Relaxed point defects in LiZnGeVN4 (I-4)

Each is one defect in a periodic cell, named by the atoms that it adds and removes. Nearby atoms may have rearranged, and its site needn't be the most stable one. Unless it was free, the lattice is the bulk crystal's, which may come from another functional.

N in place of one Li atom (Ge10Li9N41V10Zn10, charge +3, atomic moments summing to 0.8 μB), loosely relaxed in r2SCAN+rVV10:
80
Lattice="-4.5462 0 8.5439 -9.0924 4.5462 0 -6.8193 -6.8193 -4.2719" pbc="T T T"
N -12.721 -3.428 -3.218
N -14.553 -1.057 -3.138
Zn -11.405 -0.052 -2.154
Zn -11.387 -4.522 -2.134
Zn -6.784 -4.523 -2.11
Ge -13.652 -2.259 -2.068
Ge -9.106 -2.274 -2.131
N -10.272 -3.257 -1.058
N -7.941 -1.307 -1.054
N -3.4 -1.305 -1.092
N -10.304 1.298 -1.092
N -7.886 -5.822 -1.044
N -14.814 -3.251 -1.007
N -5.712 -3.229 -1.033
N -12.456 -1.336 -0.986
V -11.38 2.286 -0.084
Li -9.068 -4.528 -0.01
V -15.908 -2.27 0.04
V -6.84 -2.276 0.009
Li -13.634 0.012 0.022
Li -9.115 -0.02 -0.017
Li -4.62 0.025 -0.03
V -6.953 2.386 0.045
V -11.369 -2.34 0.054
N -10.174 3.608 0.756
N -10.359 -5.769 0.991
N -5.875 -1.143 1.038
N -12.264 1.249 1.05
N -3.254 1.194 1.015
N -12.319 -3.498 1.148
N -7.787 -3.384 1.082
N -14.925 -1.19 1.084
N -10.408 -1.196 1.059
N -7.791 1.207 1.063
Ge -11.252 -4.65 2.141
Zn -4.559 -2.249 2.094
Ge -11.348 0.01 2.123
Ge -6.839 -0.005 2.136
Ge -2.198 0.101 2.098
Zn -13.59 -2.282 2.161
Zn -9.107 -2.297 2.159
Zn -18.18 -2.209 2.156
Ge -15.903 -0.007 2.156
Zn -9.058 2.304 2.168
N -3.355 -0.952 3.084
N -14.636 -3.685 3.217
N -12.518 -0.937 3.219
N -8.026 -0.939 3.224
N -14.713 0.978 3.206
N -10.199 1.035 3.176
N -5.639 0.972 3.187
N -10.211 -3.62 3.253
N -17.051 -0.99 3.258
N -12.31 -5.967 3.372
Li -6.857 -2.289 4.202
V -4.504 -0.014 4.168
V -13.564 -4.628 4.286
V -9.064 -4.561 4.31
Li -15.87 -2.293 4.27
Li -11.382 -2.275 4.256
V -13.621 0.027 4.276
V -9.134 0.026 4.265
Li -11.359 2.315 4.259
Li -6.817 2.253 4.306
N -5.545 -1.087 5.199
N -12.697 -3.487 5.332
N -8.11 -3.411 5.324
N -14.592 -1.096 5.314
N -10.099 -1.072 5.322
N -12.665 1.186 5.349
N -8.164 1.122 5.353
N -10.095 3.473 5.391
Zn -6.895 -0.078 6.249
Ge -13.767 2.292 6.317
Ge -9.137 -2.277 6.379
Zn -11.414 0.016 6.425
Ge -9.124 2.289 6.439
N -10.432 1.453 7.495
N -12.923 3.556 7.659
N -4.85 -0.234 8.299

N in place of one Li atom (Ge10Li9N41V10Zn10, charge -1, atomic moments summing to 0.8 μB), loosely relaxed in r2SCAN+rVV10:
80
Lattice="-4.5462 0 8.5439 -9.0924 4.5462 0 -6.8193 -6.8193 -4.2719" pbc="T T T"
N -12.652 -3.446 -3.217
N -14.48 -1 -3.147
Zn -6.818 -4.57 -2.148
Zn -11.382 -4.532 -2.099
Ge -13.625 -2.287 -2.149
Ge -9.092 -2.241 -2.11
Zn -11.377 0.02 -2.147
N -7.915 -5.877 -1.07
N -14.797 -3.255 -1.075
N -5.715 -3.237 -1.054
N -12.459 -1.3 -1.06
N -3.387 -1.283 -1.052
N -10.245 -3.231 -1.032
N -7.921 -1.279 -1.024
N -10.253 1.285 -1.046
Li -9.048 -4.555 -0.045
V -15.908 -2.295 -0.011
V -11.363 -2.257 -0.008
V -6.813 -2.275 0.004
Li -13.658 -0.026 -0.025
Li -9.096 0.009 0.019
Li -4.543 0.006 0.017
V -11.393 2.242 0
V -6.803 2.261 -0.007
N -10.331 -5.727 1.002
N -12.346 -3.379 1.013
N -14.937 -1.187 1.041
N -12.383 1.11 1.032
N -7.783 1.155 1.05
N -7.779 -3.393 1.051
N -10.395 -1.166 1.059
N -5.841 -1.177 1.06
N -3.306 1.16 1.131
N -10.498 3.253 1.122
Ge -11.277 -4.508 2.019
Zn -9.087 -2.278 2.131
Zn -4.54 -2.297 2.13
Ge -15.9 -0.023 2.128
Ge -11.392 -0.012 2.131
Ge -6.817 -0.006 2.133
Ge -2.289 -0.021 2.134
Zn -9.084 2.27 2.111
Zn -18.178 -2.287 2.161
Zn -13.658 -2.321 2.168
N -12.599 -5.472 2.984
N -14.736 -3.616 3.229
N -10.211 -3.579 3.204
N -17.057 -0.989 3.224
N -12.543 -0.995 3.222
N -7.985 -0.98 3.21
N -3.45 -1.006 3.232
N -14.743 0.957 3.215
N -10.214 0.96 3.205
N -5.66 0.952 3.241
N -12.232 -5.907 4.218
Li -6.796 -2.274 4.245
V -9.056 -4.536 4.267
Li -15.886 -2.31 4.269
Li -11.372 -2.283 4.268
V -13.639 -0.011 4.275
V -9.111 -0.012 4.25
V -4.533 -0.02 4.268
Li -11.363 2.257 4.281
Li -6.834 2.271 4.255
V -13.593 -4.584 4.394
N -8.089 -3.385 5.3
N -14.616 -1.102 5.333
N -10.07 -1.112 5.319
N -5.49 -1.132 5.326
N -12.673 1.091 5.326
N -8.142 1.102 5.279
N -10.054 3.428 5.315
N -12.656 -3.393 5.372
Zn -6.884 -0.081 6.28
Ge -9.09 -2.272 6.405
Zn -11.353 0.007 6.415
Ge -13.63 2.262 6.437
Ge -9.066 2.273 6.416
N -10.23 1.282 7.49
N -12.413 3.196 7.469

N in place of one Zn atom (Ge10Li10N41V10Zn9, charge +1), loosely relaxed in r2SCAN+rVV10:
80
Lattice="-4.5462 0 8.5439 -9.0924 4.5462 0 -6.8193 -6.8193 -4.2719" pbc="T T T"
N -14.56 -1.141 -3.297
N -12.69 -3.451 -3.195
N -8.244 -3.819 -2.825
Ge -13.64 -2.223 -2.152
Zn -11.364 -0.013 -2.157
Zn -11.407 -4.55 -2.133
Ge -9.141 -2.205 -2.019
N -7.851 -4.38 -1.683
N -7.966 -5.655 -1.386
N -14.878 -3.154 -1.066
N -7.889 -1.287 -1.066
N -3.316 -1.31 -1.074
N -10.225 1.265 -1.08
N -10.312 -3.253 -1.038
N -12.473 -1.29 -1.044
N -5.578 -3.148 -0.91
Li -4.639 -0.08 -0.097
V -11.399 -2.266 0.022
V -6.795 -2.323 -0.002
V -15.933 -2.172 -0.036
Li -13.623 0.01 -0.003
Li -9.066 -0.005 0.016
V -11.336 2.228 -0.037
V -6.824 2.272 0.003
Li -9.16 -4.413 0.117
N -3.362 1.11 0.941
N -12.369 -3.399 1.038
N -14.951 -1.161 1.027
N -10.344 3.349 1
N -10.389 -5.704 1.053
N -7.775 -3.39 1.119
N -10.388 -1.191 1.059
N -5.848 -1.171 1.071
N -12.3 1.155 1.059
N -7.783 1.169 1.067
Ge -2.35 -0.076 1.938
Ge -11.376 -4.538 2.13
Zn -13.628 -2.269 2.116
Zn -4.539 -2.283 2.106
Ge -11.347 -0.02 2.145
Ge -6.82 -0.023 2.138
Zn -9.091 2.256 2.144
Zn -9.089 -2.292 2.18
Zn -18.188 -2.248 2.181
Ge -15.922 -0.008 2.185
N -12.546 -5.525 3.225
N -14.73 -3.573 3.212
N -10.244 -3.578 3.23
N -17.058 -1.003 3.243
N -12.504 -1.023 3.231
N -7.985 -0.97 3.245
N -3.38 -0.949 3.188
N -14.697 0.942 3.223
N -10.194 0.966 3.228
N -5.645 0.96 3.226
V -13.718 -4.647 4.222
Li -11.351 2.282 4.245
Li -6.838 2.284 4.239
V -9.11 -4.557 4.29
Li -20.428 -2.263 4.266
Li -15.939 -2.287 4.294
Li -11.296 -2.28 4.332
Li -6.806 -2.289 4.264
V -13.605 -0.028 4.273
V -9.085 0 4.283
V -4.518 0.006 4.252
N -8.101 -3.452 5.325
N -14.588 -1.16 5.313
N -10.032 -1.111 5.344
N -5.482 -1.104 5.299
N -12.649 1.101 5.297
N -8.114 1.141 5.314
N -10.028 3.524 5.28
Ge -9.061 -2.297 6.413
Zn -11.352 -0.001 6.394
Zn -6.814 -0.018 6.354
Ge -13.622 2.263 6.388
Ge -9.108 2.297 6.377
N -10.266 1.331 7.458
N -12.464 3.237 7.476

N in place of one Zn atom (Ge10Li10N41V10Zn9, charge +3), loosely relaxed in r2SCAN+rVV10:
80
Lattice="-4.5462 0 8.5439 -9.0924 4.5462 0 -6.8193 -6.8193 -4.2719" pbc="T T T"
N -14.553 -1.193 -3.355
N -12.658 -3.463 -3.213
N -7.95 -3.652 -2.876
Ge -13.614 -2.247 -2.186
Zn -11.402 -4.546 -2.121
Zn -11.347 -0.02 -2.133
Ge -9.116 -2.228 -1.992
N -7.253 -4.28 -1.868
N -7.673 -5.461 -1.361
N -6.193 -3.594 -1.271
N -14.856 -3.149 -1.081
N -3.532 -1.42 -1.064
N -12.461 -1.314 -1.064
N -10.282 1.31 -1.055
N -10.254 -3.295 -1.029
N -7.912 -1.279 -0.959
Li -13.624 -0.039 -0.05
V -11.387 -2.289 0.006
V -15.858 -2.159 -0.016
Li -4.621 -0.03 -0.045
V -11.411 2.249 -0.02
V -6.814 2.266 0.003
Li -9.198 -4.465 0.143
V -6.87 -2.307 0.063
Li -9.121 0.045 0.053
N -12.371 -3.405 1.024
N -10.422 -1.186 1.05
N -14.905 -1.121 1.048
N -3.291 1.198 0.983
N -10.391 3.391 1.01
N -10.406 -5.724 1.08
N -7.811 -3.376 1.111
N -5.859 -1.24 1.075
N -12.353 1.157 1.06
N -7.778 1.163 1.072
Ge -2.276 0.039 1.99
Ge -11.411 -4.56 2.128
Zn -13.61 -2.269 2.118
Ge -11.372 -0.012 2.14
Zn -9.105 2.273 2.126
Zn -18.175 -2.268 2.18
Zn -9.156 -2.271 2.191
Zn -4.493 -2.254 2.206
Ge -15.891 0.01 2.206
Ge -6.833 -0.019 2.153
N -12.589 -5.553 3.224
N -14.683 -3.585 3.232
N -10.255 -3.602 3.212
N -17.033 -1.004 3.222
N -12.525 -0.998 3.23
N -8.01 -0.978 3.237
N -3.32 -0.874 3.211
N -5.642 0.946 3.218
N -10.203 0.975 3.212
N -14.709 0.976 3.261
V -9.123 -4.6 4.243
Li -6.842 2.261 4.237
V -13.622 -4.572 4.273
Li -15.903 -2.292 4.294
Li -11.358 -2.289 4.28
Li -6.827 -2.28 4.296
V -13.603 -0.019 4.297
V -9.118 0.001 4.271
V -4.528 0.005 4.275
Li -11.324 2.306 4.273
N -8.142 -3.513 5.346
N -14.551 -1.174 5.349
N -10.14 -1.115 5.314
N -5.512 -1.102 5.322
N -12.658 1.104 5.33
N -8.146 1.111 5.316
N -9.991 3.549 5.29
Ge -9.17 -2.336 6.268
Zn -6.894 -0.072 6.384
Zn -11.364 0.03 6.434
Ge -13.64 2.275 6.409
Ge -9.085 2.306 6.392
N -10.241 1.331 7.47
N -12.456 3.227 7.48
Li -13.625 4.524 8.505

N in place of one Zn atom (Ge10Li10N41V10Zn9, charge -1), loosely relaxed in r2SCAN+rVV10:
80
Lattice="-4.5462 0 8.5439 -9.0924 4.5462 0 -6.8193 -6.8193 -4.2719" pbc="T T T"
Li -6.861 -6.753 -4.175
N -12.675 -3.401 -3.233
N -14.554 -0.747 -2.873
Ge -9.091 -2.302 -2.155
Zn -11.377 -4.543 -2.134
Ge -13.598 -2.268 -2.084
Zn -11.346 0.021 -2.141
N -5.932 -4.764 -1.69
N -5.72 -3.446 -1.291
N -14.83 -3.234 -1.116
N -7.889 -1.34 -1.088
N -3.427 -1.315 -1.062
N -10.256 -3.25 -1.05
N -12.41 -1.293 -1.039
N -10.259 1.319 -1.042
N -8.127 -5.986 -0.895
V -6.808 -2.4 -0.087
Li -9.117 -4.552 -0.012
V -11.347 -2.288 0.022
V -15.934 -2.212 -0.046
Li -13.649 -0.099 0.021
Li -9.078 -0.017 -0.03
Li -4.577 0.002 -0.021
V -11.39 2.269 -0.004
V -6.825 2.297 -0.01
N -10.434 -5.715 1.033
N -7.783 -3.416 1.018
N -5.859 -1.227 0.971
N -12.349 1.145 1.034
N -7.787 1.163 1.015
N -10.443 3.387 1.048
N -12.351 -3.378 1.057
N -14.954 -1.164 1.105
N -10.383 -1.158 1.051
N -3.295 1.154 1.06
Ge -11.377 -4.55 2.148
Zn -18.186 -2.275 2.074
Zn -9.089 -2.285 2.115
Zn -4.584 -2.304 2.098
Ge -11.367 -0.003 2.134
Ge -6.813 -0.038 2.068
Ge -2.347 -0.014 2.144
Zn -9.095 2.282 2.103
Zn -13.658 -2.275 2.166
Ge -15.92 -0.017 2.158
N -12.521 -5.532 3.23
N -14.76 -3.579 3.217
N -10.193 -3.568 3.196
N -17.115 -0.986 3.235
N -12.531 -0.954 3.23
N -7.992 -0.969 3.178
N -3.523 -1.017 3.206
N -14.759 0.973 3.232
N -10.2 0.99 3.199
N -5.688 0.958 3.187
Li -6.779 -2.219 4.225
V -9.087 0.014 4.24
Li -6.845 2.276 4.247
V -13.645 -4.554 4.293
V -9.037 -4.478 4.286
Li -15.894 -2.271 4.266
Li -11.382 -2.312 4.281
V -13.637 0.019 4.284
V -4.585 -0.007 4.258
Li -11.366 2.302 4.265
N -12.756 -3.403 5.229
N -8.041 -3.362 5.265
N -14.605 -1.082 5.338
N -10.079 -1.085 5.29
N -5.544 -1.099 5.336
N -12.678 1.137 5.339
N -8.127 1.097 5.313
N -10.054 3.435 5.31
Ge -9.073 -2.249 6.317
Zn -11.373 0.014 6.404
Zn -6.829 0.015 6.428
Ge -13.642 2.31 6.425
Ge -9.092 2.295 6.391
N -10.28 1.325 7.476
N -12.498 3.306 7.518

N in place of one Zn atom (Ge10Li10N41V10Zn9, charge +2, atomic moments summing to 0.7 μB), loosely relaxed in r2SCAN+rVV10:
80
Lattice="-4.5462 0 8.5439 -9.0924 4.5462 0 -6.8193 -6.8193 -4.2719" pbc="T T T"
N -14.555 -1.135 -3.294
N -12.686 -3.453 -3.202
N -8.195 -3.8 -2.831
Ge -13.633 -2.228 -2.158
Zn -11.36 -0.016 -2.155
Zn -11.408 -4.544 -2.131
Ge -9.145 -2.217 -2.013
N -7.728 -4.391 -1.746
N -7.92 -5.634 -1.398
N -14.872 -3.156 -1.069
N -12.46 -1.302 -1.051
N -3.356 -1.312 -1.06
N -10.241 1.274 -1.074
N -10.292 -3.271 -1.03
N -7.883 -1.305 -1.048
N -5.561 -3.179 -0.929
Li -4.643 -0.054 -0.094
V -11.393 -2.275 0.022
V -6.828 -2.294 0.044
V -15.922 -2.179 -0.038
Li -13.601 -0.035 0
Li -9.081 0.011 0.023
V -11.35 2.23 -0.029
V -6.824 2.275 0
Li -9.172 -4.433 0.122
N -12.368 -3.4 1.037
N -14.949 -1.155 1.025
N -3.362 1.121 0.952
N -10.358 3.352 1.004
N -10.393 -5.711 1.06
N -7.785 -3.387 1.108
N -10.391 -1.188 1.055
N -5.872 -1.186 1.073
N -12.319 1.156 1.06
N -7.784 1.168 1.066
Ge -2.354 -0.067 1.948
Ge -11.383 -4.543 2.133
Zn -13.628 -2.272 2.114
Zn -4.535 -2.291 2.146
Ge -11.354 -0.019 2.141
Zn -9.095 2.259 2.142
Zn -18.188 -2.256 2.183
Zn -9.107 -2.286 2.184
Ge -15.917 -0.013 2.187
Ge -6.828 0.005 2.157
N -12.555 -5.528 3.231
N -14.727 -3.58 3.209
N -10.245 -3.581 3.226
N -17.06 -1.002 3.233
N -12.513 -1.017 3.225
N -7.985 -0.972 3.235
N -3.388 -0.944 3.189
N -14.707 0.944 3.229
N -10.198 0.966 3.224
N -5.643 0.965 3.23
V -13.717 -4.639 4.23
Li -11.353 2.281 4.249
Li -6.839 2.283 4.246
V -9.109 -4.559 4.28
Li -20.43 -2.262 4.271
Li -15.935 -2.29 4.29
Li -11.295 -2.261 4.29
Li -6.803 -2.284 4.264
V -13.609 -0.03 4.276
V -9.091 0 4.275
V -4.524 0.006 4.265
N -8.088 -3.457 5.312
N -14.579 -1.171 5.319
N -10.055 -1.113 5.336
N -5.493 -1.102 5.308
N -12.659 1.096 5.308
N -8.124 1.132 5.31
N -10.028 3.526 5.276
Ge -9.036 -2.279 6.358
Zn -11.353 0.012 6.395
Zn -6.828 -0.02 6.362
Ge -13.629 2.267 6.396
Ge -9.111 2.297 6.373
N -10.268 1.331 7.455
N -12.468 3.238 7.481

N in place of one V atom (Ge10Li10N41V9Zn10, charge +2, atomic moments summing to 1.5 μB), loosely relaxed in r2SCAN+rVV10:
80
Lattice="-4.5462 0 8.5439 -9.0924 4.5462 0 -6.8193 -6.8193 -4.2719" pbc="T T T"
N -14.649 -1.093 -3.2
N -12.775 -3.418 -3.103
Zn -11.369 -4.531 -2.117
Zn -6.787 -4.534 -2.078
Ge -13.697 -2.183 -2.052
Ge -9.076 -2.246 -2.137
Zn -11.366 -0.006 -2.132
N -10.259 -3.213 -1.066
N -7.897 -1.272 -1.069
N -10.262 1.301 -1.059
N -5.687 -3.238 -1.027
N -12.499 -1.261 -0.994
N -3.361 -1.294 -1.044
N -7.671 -6.039 -0.894
N -15.061 -3.077 -0.898
Li -9.141 -4.525 -0.027
N -15.908 -2.288 0.008
V -11.358 -2.264 0.005
V -6.816 -2.259 -0.012
Li -13.623 0.036 0.03
Li -9.088 0.013 -0.007
Li -4.51 0.045 0.013
V -11.349 2.273 0.002
V -6.836 2.317 -0.003
N -16.7 -3.14 0.913
N -15.114 -1.44 0.909
N -10.41 -5.708 1.015
N -12.333 -3.392 1.033
N -7.818 -3.406 0.986
N -5.849 -1.156 1.04
N -10.385 -1.172 1.055
N -12.314 1.172 1.057
N -7.794 1.2 1.055
N -10.349 3.367 1.069
N -3.142 1.164 1.189
Ge -16.009 -0.072 2.049
Ge -11.366 -4.552 2.133
Zn -18.208 -2.259 2.078
Zn -13.63 -2.324 2.125
Zn -9.085 -2.287 2.125
Zn -4.56 -2.285 2.118
Ge -11.359 -0.01 2.137
Ge -6.832 -0.001 2.12
Ge -2.221 -0.098 2.212
Zn -9.114 2.252 2.172
N -14.764 0.856 3.078
N -12.536 -5.51 3.226
N -10.188 -3.588 3.213
N -17.108 -1.021 3.195
N -12.54 -1.009 3.186
N -7.992 -0.98 3.202
N -10.205 0.961 3.246
N -5.654 0.961 3.198
N -14.728 -3.56 3.274
N -3.429 -1.021 3.258
Li -6.82 -2.323 4.209
V -13.657 -0.035 4.222
V -13.599 -4.557 4.329
V -9.1 -4.56 4.269
Li -15.952 -2.284 4.326
Li -11.347 -2.274 4.281
V -9.076 -0.009 4.273
V -4.564 -0.015 4.26
Li -11.383 2.23 4.276
Li -6.778 2.251 4.259
N -8.132 -3.46 5.316
N -14.615 -1.109 5.312
N -10.037 -1.095 5.341
N -5.537 -1.115 5.302
N -12.7 1.094 5.278
N -8.086 1.138 5.286
N -12.629 -3.448 5.37
Ge -9.07 -2.271 6.414
Zn -11.349 0.044 6.391
Zn -6.815 0.003 6.404
Ge -13.655 2.26 6.38
Ge -8.991 2.328 6.368
N -10.243 1.428 7.418
N -12.469 3.256 7.44
Li -4.545 -0.003 8.528

N in place of one Ge atom (Ge9Li10N41V10Zn10, charge +1), loosely relaxed in r2SCAN+rVV10:
80
Lattice="-4.5462 0 8.5439 -9.0924 4.5462 0 -6.8193 -6.8193 -4.2719" pbc="T T T"
N -14.521 -1.095 -3.302
N -12.664 -3.404 -3.236
Zn -6.795 -4.573 -2.199
Zn -11.379 -4.529 -2.131
Ge -9.093 -2.316 -2.105
Ge -13.617 -2.237 -2.13
Zn -11.355 0.012 -2.102
N -7.952 -5.845 -1.067
N -5.705 -3.271 -1.057
N -10.261 -3.266 -1.003
N -14.803 -3.127 -0.984
N -7.923 -1.392 -0.973
N -12.468 -1.274 -1.013
N -3.378 -1.313 -1.037
N -10.238 1.313 -1.039
Li -13.656 -4.515 0.012
V -11.368 -2.271 0.033
Li -9.08 -0.006 0.026
Li -4.567 -0.004 -0.015
V -11.355 2.268 0.017
V -6.822 2.297 -0.013
Li -9.071 -4.576 0.069
V -6.789 -2.376 0.065
V -15.954 -2.174 0.056
Li -13.67 0.021 0.08
N -10.433 -5.704 1.059
N -12.377 -3.334 1.094
N -10.363 -1.201 1.092
N -5.87 -1.202 1.053
N -12.316 1.152 1.077
N -7.789 1.209 1.063
N -3.27 1.168 1.05
N -10.391 3.384 1.068
N -7.573 -3.61 1.262
N -15.171 -0.941 1.256
Ge -11.402 -4.535 2.144
Zn -4.607 -2.359 2.129
Zn -18.147 -2.191 2.111
N -15.919 -0.007 2.134
Ge -6.831 0.014 2.126
Ge -2.314 -0.014 2.129
Zn -9.016 -2.335 2.15
Zn -13.735 -2.215 2.157
Ge -11.342 -0.015 2.156
Zn -9.077 2.322 2.19
N -16.857 -0.755 3.006
N -14.974 0.743 3.019
N -12.551 -5.52 3.226
N -14.774 -3.581 3.206
N -10.177 -3.585 3.216
N -12.565 -0.968 3.223
N -7.988 -0.967 3.204
N -3.493 -0.998 3.201
N -10.194 0.978 3.239
N -5.669 0.983 3.214
V -9.001 -4.512 4.199
Li -6.841 -2.311 4.195
Li -15.895 -2.233 4.211
V -13.736 -0.047 4.216
Li -11.355 -6.814 4.258
V -13.665 -4.551 4.269
Li -11.377 -2.28 4.274
V -9.097 -0.012 4.277
V -4.572 0 4.264
Li -11.402 2.267 4.26
N -12.679 -3.454 5.32
N -8.114 -3.428 5.317
N -10.079 -1.113 5.334
N -5.547 -1.122 5.294
N -12.761 1.086 5.254
N -8.136 1.105 5.318
N -10.067 3.473 5.31
N -14.604 -1.134 5.352
Ge -9.092 -2.27 6.413
Zn -11.431 -0.031 6.403
Zn -6.83 -0.008 6.405
Ge -13.644 2.285 6.389
Ge -9.118 2.263 6.395
N -12.449 3.274 7.446
N -10.302 1.295 7.465

N in place of one Ge atom (Ge9Li10N41V10Zn10, charge -1), loosely relaxed in r2SCAN+rVV10:
80
Lattice="-4.5462 0 8.5439 -9.0924 4.5462 0 -6.8193 -6.8193 -4.2719" pbc="T T T"
N -12.63 -3.4 -3.285
N -14.564 -1.103 -3.277
Zn -11.377 -4.528 -2.162
Zn -6.813 -4.548 -2.161
Ge -13.629 -2.29 -2.15
Ge -9.123 -2.277 -2.131
Zn -11.365 0.014 -2.142
N -14.806 -3.321 -1.192
N -7.915 -5.787 -1.075
N -12.458 -1.314 -1.07
N -10.26 1.326 -1.051
N -10.253 -3.276 -1.028
N -5.729 -3.244 -1.025
N -7.928 -1.413 -0.951
N -3.398 -1.28 -1.04
V -15.875 -2.321 -0.051
Li -9.124 -4.604 -0.009
V -11.374 -2.286 -0.006
Li -13.645 -0.015 0.025
Li -9.097 -0.01 -0.018
Li -4.547 -0.019 0.045
V -11.372 2.284 0
V -6.801 2.277 -0.004
V -6.824 -2.388 0.101
N -14.786 -1.384 0.782
N -12.337 -3.391 1.043
N -10.4 -1.161 1.029
N -7.775 1.139 1.019
N -12.337 1.181 1.049
N -3.252 1.175 1.049
N -10.418 3.399 1.038
N -10.397 -5.699 1.07
N -5.884 -1.25 1.094
N -7.808 -3.512 1.373
N -7.315 -4.523 2.043
Ge -11.398 -4.546 2.145
Zn -18.174 -2.303 2.064
Zn -13.662 -2.227 2.127
Ge -11.392 -0.012 2.126
Ge -6.84 -0.007 2.14
Ge -2.253 0.038 2.148
Zn -9.115 2.246 2.08
Zn -4.536 -2.33 2.206
Zn -9.185 -2.227 2.196
N -17.078 -0.67 2.986
N -12.541 -5.524 3.23
N -14.732 -3.563 3.22
N -12.522 -0.979 3.196
N -8.001 -0.972 3.233
N -3.425 -0.947 3.232
N -10.201 0.957 3.204
N -5.656 0.966 3.199
N -10.284 -3.518 3.26
N -14.616 1.063 3.426
Li -15.887 -2.146 4.142
Li -6.844 2.293 4.241
Li -11.362 -6.818 4.268
V -13.645 -4.533 4.276
V -9.139 -4.455 4.259
Li -6.813 -2.283 4.279
Li -11.422 -2.216 4.299
V -13.631 0.011 4.295
V -9.114 0.005 4.288
V -4.545 0.006 4.27
Li -11.359 2.249 4.307
N -12.678 -3.424 5.322
N -8.145 -3.413 5.346
N -5.497 -1.083 5.343
N -8.132 1.104 5.327
N -14.652 -1.119 5.357
N -10.086 -1.096 5.357
N -12.609 1.075 5.424
N -10.057 3.409 5.354
Ge -9.106 -2.253 6.435
Zn -6.828 0.002 6.415
Ge -13.608 2.268 6.404
Ge -9.097 2.276 6.427
Zn -11.381 -0.038 6.502
N -10.23 1.28 7.536
N -12.451 3.267 7.5

N in place of one Ge atom (Ge9Li10N41V10Zn10, charge -3), loosely relaxed in r2SCAN+rVV10:
80
Lattice="-4.5462 0 8.5439 -9.0924 4.5462 0 -6.8193 -6.8193 -4.2719" pbc="T T T"
N -12.635 -3.404 -3.279
N -14.534 -1.068 -3.306
Zn -6.777 -4.552 -2.167
Zn -11.381 -4.538 -2.167
Ge -13.647 -2.256 -2.185
Zn -11.363 0.021 -2.16
Ge -9.119 -2.268 -2.115
N -14.798 -3.283 -1.17
N -7.911 -5.789 -1.085
N -12.47 -1.309 -1.076
N -10.243 1.332 -1.057
N -10.268 -3.286 -1.04
N -5.741 -3.299 -0.993
N -7.931 -1.416 -0.963
N -3.4 -1.287 -1.025
Li -9.058 -4.589 0.019
V -15.881 -2.295 -0.023
V -11.387 -2.286 -0.029
Li -13.682 -0.031 0.044
Li -9.081 -0.012 -0.041
V -11.356 2.287 -0.008
V -6.804 2.283 -0.01
Li -4.565 -0.038 0.06
V -6.882 -2.454 0.178
N -14.859 -1.34 0.879
N -10.426 -5.701 1.022
N -12.364 -3.386 1.017
N -10.408 -1.142 0.986
N -12.324 1.177 1.032
N -7.781 1.153 1.023
N -3.247 1.169 1.039
N -10.394 3.405 1.028
N -5.901 -1.237 1.111
N -7.805 -3.584 1.319
Zn -18.154 -2.268 2.025
Ge -11.396 -4.532 2.11
Zn -4.529 -2.294 2.145
Zn -13.665 -2.222 2.133
Zn -9.16 -2.208 2.106
Ge -11.382 -0.014 2.114
Ge -6.846 -0.014 2.138
Ge -2.237 0.038 2.139
Zn -9.104 2.264 2.104
N -7.619 -4.13 2.615
N -17.13 -0.846 2.985
N -12.539 -5.521 3.202
N -14.739 -3.566 3.222
N -10.314 -3.481 3.188
N -12.473 -1.013 3.189
N -8.024 -0.971 3.229
N -3.41 -0.945 3.21
N -10.198 0.955 3.197
N -5.669 0.971 3.197
N -14.438 1.088 3.452
Li -6.871 -2.447 4.131
Li -11.325 -6.789 4.246
V -9.1 -4.391 4.164
Li -15.903 -2.129 4.15
V -4.553 -0.009 4.249
Li -6.854 2.296 4.232
V -13.637 -4.537 4.267
Li -11.396 -2.239 4.3
V -13.553 -0.011 4.315
V -9.119 -0.009 4.299
Li -11.363 2.236 4.288
N -12.686 -3.433 5.322
N -5.501 -1.109 5.319
N -8.124 1.096 5.331
N -10.059 3.37 5.315
N -8.126 -3.404 5.38
N -14.646 -1.118 5.357
N -10.067 -1.111 5.378
N -12.551 1.067 5.457
Zn -6.824 -0.029 6.4
Ge -13.592 2.261 6.384
Ge -9.098 2.27 6.422
Ge -9.127 -2.306 6.478
Zn -11.368 -0.079 6.549
N -10.219 1.282 7.55
N -12.436 3.272 7.475
